Relaxed structures: P63/mmc Re(10-10) on I41/a CaWO4(001)

7 cells of Re(10-10) on 3 of CaWO4(001), with [1-21-3] along [100]; the film is strained by +0.1% and −4.6% in the plane and +1.8% along its normal. The learned potential PET-MAD placed the film on the substrate, for up to three pairs of terminations. DFT then relaxed up to 6 Å on each side of the interface, with the rest of the substrate held and the rest of the film rigid, and the same atoms of each slab alone.

The interface (Ca21O84Re70W21), relaxed in r2SCAN+rVV10:
196
Lattice="5.2217 0 0 0 15.6651 0 0 0 44.8" pbc="T T F"
O 4.329 1.166 6.923
O 0.888 4.069 6.923
O 4.329 6.388 6.923
O 0.888 9.291 6.923
O 4.329 11.61 6.923
O 0.888 14.512 6.923
W 5.217 0.004 7.908
Ca 2.607 2.612 7.932
W 5.217 5.226 7.908
Ca 2.607 7.833 7.932
W 5.217 10.448 7.908
Ca 2.607 13.055 7.932
O 1.287 0.911 8.81
O 3.929 4.314 8.807
O 1.287 6.133 8.81
O 3.929 9.536 8.807
O 1.287 11.355 8.81
O 3.929 14.757 8.807
O 3.968 1.751 9.721
O 1.252 3.473 9.724
O 3.968 6.973 9.721
O 1.252 8.695 9.724
O 3.968 12.194 9.721
O 1.252 13.916 9.724
Ca 2.609 0.001 10.662
W 5.221 2.611 10.671
Ca 2.609 5.222 10.662
W 5.221 7.832 10.671
Ca 2.609 10.444 10.662
W 5.221 13.054 10.671
O 0.816 1.363 11.649
O 4.404 3.86 11.65
O 0.816 6.584 11.649
O 4.404 9.082 11.65
O 0.816 11.806 11.649
O 4.404 14.303 11.65
O 3.429 1.351 12.535
O 1.793 3.871 12.535
O 3.429 6.573 12.535
O 1.793 9.092 12.535
O 3.429 11.795 12.535
O 1.793 14.314 12.535
Ca 0 0 13.513
W 2.611 2.611 13.513
Ca 0 5.222 13.513
W 2.611 7.833 13.513
Ca 0 10.443 13.513
W 2.611 13.054 13.513
O 1.351 1.793 14.491
O 3.87 3.429 14.491
O 1.351 7.014 14.491
O 3.87 8.651 14.491
O 1.351 12.236 14.491
O 3.87 13.872 14.491
O 3.87 0.818 15.349
O 1.351 4.404 15.349
O 3.87 6.04 15.349
O 1.351 9.625 15.349
O 3.87 11.262 15.349
O 1.351 14.847 15.349
W 2.611 0 16.327
Ca 0 2.611 16.327
W 2.611 5.222 16.327
Ca 0 7.833 16.327
W 2.611 10.443 16.327
Ca 0 13.054 16.327
O 1.793 1.26 17.305
O 3.429 3.962 17.305
O 1.793 6.481 17.305
O 3.429 9.184 17.305
O 1.793 11.703 17.305
O 3.429 14.406 17.305
O 4.404 1.26 18.164
O 0.818 3.962 18.164
O 4.404 6.481 18.164
O 0.818 9.184 18.164
O 4.404 11.703 18.164
O 0.818 14.406 18.164
W 0 0 19.142
Ca 2.611 2.611 19.142
W 0 5.222 19.142
Ca 2.611 7.833 19.142
W 0 10.443 19.142
Ca 2.611 13.054 19.142
O 1.26 0.818 20.12
O 3.962 4.404 20.12
O 1.26 6.04 20.12
O 3.962 9.625 20.12
O 1.26 11.262 20.12
O 3.962 14.847 20.12
O 1.256 3.483 20.942
O 3.968 12.181 20.942
O 3.901 1.787 20.963
O 3.895 7.017 21.038
O 1.328 8.648 21.038
O 1.322 13.878 20.964
W 5.168 2.676 21.864
W 0.002 7.831 21.934
W 0.056 12.986 21.865
Ca 2.612 -0.001 22.007
Ca 2.522 5.236 22.049
Ca 2.703 10.428 22.048
O 0.728 1.383 22.813
O 4.296 3.888 22.827
O 0.931 11.776 22.827
O 4.497 14.281 22.814
O 0.729 6.559 22.936
O 4.497 9.105 22.936
O 1.581 3.82 23.925
O 3.649 11.843 23.92
O 3.153 1.239 24.184
O 2.075 14.423 24.191
O 3.328 6.563 24.382
O 1.902 9.1 24.385
Ca 0.002 -0.001 24.455
Ca 5.049 5.113 24.693
Ca 0.179 10.549 24.692
W 2.194 2.515 25.022
W 3.037 13.146 25.021
W 2.617 7.831 25.426
O 3.689 3.546 25.548
O 1.546 12.108 25.548
O 0.624 1.723 25.705
O 4.609 13.936 25.704
O 1.012 6.739 25.787
O 4.225 8.915 25.786
Re 0.01 7.829 27.314
Re 4.591 1.176 27.441
Re 3.037 3.41 27.436
Re 2.203 12.244 27.434
Re 0.649 14.479 27.44
Re 1.467 5.593 27.527
Re 3.771 10.061 27.528
Re 2.621 7.826 28.248
Re 1.969 1.117 28.251
Re 0.447 3.402 28.336
Re 4.124 5.626 28.314
Re 1.117 10.027 28.314
Re 4.796 12.252 28.335
Re 3.274 14.536 28.251
Re 0.01 15.659 29.737
Re 3.733 2.222 29.812
Re 0.768 6.713 29.82
Re 4.473 8.941 29.821
Re 1.508 13.432 29.811
Re 2.27 4.461 29.932
Re 2.971 11.193 29.932
Re 1.121 2.205 30.693
Re 4.888 4.475 30.698
Re 3.365 6.707 30.712
Re 1.877 8.946 30.711
Re 0.354 11.179 30.698
Re 4.122 13.448 30.692
Re 2.621 15.659 30.67
Re 4.486 1.109 32.263
Re 2.999 3.346 32.292
Re 1.505 5.589 32.296
Re 0.01 7.827 32.292
Re 3.736 10.065 32.296
Re 2.242 12.307 32.293
Re 0.756 14.545 32.262
Re 1.876 1.113 33.124
Re 0.384 3.351 33.124
Re 4.114 5.589 33.124
Re 2.622 7.827 33.124
Re 1.13 10.065 33.124
Re 4.86 12.303 33.124
Re 3.368 14.541 33.124
Re 3.737 2.233 34.726
Re 2.245 4.471 34.726
Re 0.754 6.708 34.726
Re 4.483 8.946 34.726
Re 2.991 11.184 34.726
Re 1.5 13.422 34.726
Re 0.008 15.66 34.726
Re 1.132 2.231 35.577
Re 4.862 4.469 35.577
Re 3.37 6.707 35.577
Re 1.878 8.945 35.577
Re 0.387 11.183 35.577
Re 4.116 13.421 35.577
Re 2.624 15.659 35.577
Re 4.491 1.109 37.161
Re 2.999 3.347 37.161
Re 1.507 5.585 37.161
Re 0.015 7.822 37.161
Re 3.745 10.06 37.161
Re 2.253 12.298 37.161
Re 0.761 14.536 37.161
Re 1.874 1.115 37.856
Re 0.382 3.352 37.856
Re 4.112 5.59 37.856
Re 2.62 7.828 37.856
Re 1.128 10.066 37.856
Re 4.858 12.304 37.856
Re 3.366 14.542 37.856

The strained slab of P63/mmc Re(10-10) alone (Re70), relaxed in r2SCAN+rVV10:
70
Lattice="5.2217 0 0 0 15.6651 0 0 0 24" pbc="T T F"
Re 4.492 1.111 6.818
Re 3 3.348 6.818
Re 1.508 5.586 6.818
Re 0.017 7.824 6.818
Re 3.746 10.062 6.818
Re 2.254 12.3 6.818
Re 0.762 14.538 6.818
Re 1.881 1.111 7.556
Re 0.389 3.349 7.556
Re 4.119 5.587 7.556
Re 2.627 7.825 7.556
Re 1.135 10.063 7.556
Re 4.865 12.3 7.556
Re 3.373 14.538 7.556
Re 3.746 2.23 9.133
Re 2.254 4.468 9.133
Re 0.762 6.705 9.133
Re 4.492 8.943 9.133
Re 3 11.181 9.133
Re 1.508 13.419 9.133
Re 0.017 15.657 9.133
Re 1.135 2.23 9.983
Re 4.865 4.468 9.983
Re 3.373 6.705 9.983
Re 1.881 8.943 9.983
Re 0.389 11.181 9.983
Re 4.119 13.419 9.983
Re 2.627 15.657 9.983
Re 4.492 1.111 11.581
Re 3 3.349 11.581
Re 1.508 5.587 11.581
Re 0.016 7.824 11.581
Re 3.746 10.062 11.581
Re 2.254 12.3 11.581
Re 0.762 14.538 11.581
Re 1.882 1.111 12.412
Re 0.39 3.349 12.412
Re 4.12 5.587 12.412
Re 2.628 7.824 12.412
Re 1.136 10.062 12.412
Re 4.866 12.3 12.412
Re 3.374 14.538 12.412
Re 3.744 2.23 14.014
Re 2.252 4.468 14.014
Re 0.76 6.706 14.014
Re 4.49 8.944 14.014
Re 2.998 11.181 14.014
Re 1.506 13.419 14.014
Re 0.014 15.657 14.014
Re 1.139 2.229 14.865
Re 4.869 4.467 14.865
Re 3.377 6.705 14.865
Re 1.885 8.942 14.865
Re 0.393 11.18 14.865
Re 4.122 13.418 14.865
Re 2.631 15.656 14.865
Re 4.497 1.106 16.45
Re 3.005 3.344 16.45
Re 1.513 5.582 16.45
Re 0.022 7.82 16.45
Re 3.751 10.058 16.45
Re 2.259 12.296 16.45
Re 0.767 14.533 16.45
Re 1.88 1.112 17.144
Re 0.388 3.35 17.144
Re 4.118 5.588 17.144
Re 2.626 7.826 17.144
Re 1.134 10.063 17.144
Re 4.864 12.301 17.144
Re 3.372 14.539 17.144
